Relaxed surfaces of YMgCo2Ni2 (Imm2)

Miller indices refer to the conventional cell with roughly a = 4.9 Å, b = 4.9 Å, c = 7.0 Å. A slab's termination, or an adsorbate's site, needn't be the most stable one. Unless it was free, the lattice is the bulk crystal's, which may come from another functional.

A (011) slab with H added as an adsorbate (Co8HMg4Ni8Y4, net moment 13.2 μB), relaxed in RPBE with the first 15 atoms held:
25
Lattice="5.0391 0 0 0.3318 8.5278 0 0 0 23.5981" pbc="T T F"
Ni 5.143 2.847 6.589
Mg 2.628 1.52 6.933
Mg 0.261 5.661 6.989
Co 0.096 1.371 8.386
Co 3.928 3.612 8.418
Co 2.785 5.722 8.441
Co 1.601 7.822 8.415
Ni 1.445 3.586 8.467
Ni 4.1 7.818 8.467
Y 2.625 1.449 10.011
Y 0.272 5.713 10.011
Ni 0.054 0.03 10.549
Ni 2.739 4.293 10.549
Mg 0.122 2.849 11.075
Mg 2.808 7.113 11.075
Co 3.837 0.714 12.545
Ni 1.31 0.719 12.599
Co 2.653 2.877 12.567
Co 1.461 5.012 12.61
Ni 4.012 4.997 12.577
Co 0.31 7.104 12.583
Y 2.826 7.161 14.138
Y 5.103 2.747 14.244
Ni 2.666 1.476 14.525
H 3.459 1.975 15.796

A (011) slab with NH2 added as an adsorbate (Co8H2Mg4NNi8Y4, net moment 13 μB), relaxed in RPBE with the first 15 atoms held:
27
Lattice="5.0391 0 0 0.3318 8.5278 0 0 0 23.5981" pbc="T T F"
Ni 5.143 2.847 6.589
Mg 2.628 1.52 6.933
Mg 0.261 5.661 6.989
Co 0.096 1.371 8.386
Co 3.928 3.612 8.418
Co 2.785 5.722 8.441
Co 1.601 7.822 8.415
Ni 1.445 3.586 8.467
Ni 4.1 7.818 8.467
Y 2.625 1.449 10.011
Y 0.272 5.713 10.011
Ni 0.054 0.03 10.549
Ni 2.739 4.293 10.549
Mg 0.122 2.849 11.075
Mg 2.808 7.113 11.075
Ni 1.314 0.716 12.545
Co 3.842 0.722 12.569
Co 2.672 2.855 12.649
Co 1.459 4.985 12.589
Ni 4.013 4.976 12.56
Co 0.301 7.086 12.572
Y 0.128 2.838 14.164
Y 2.811 7.108 14.195
Ni 2.604 1.35 14.582
N 2.532 0.032 16.078
H 3.339 0.114 16.704
H 1.717 0.167 16.685
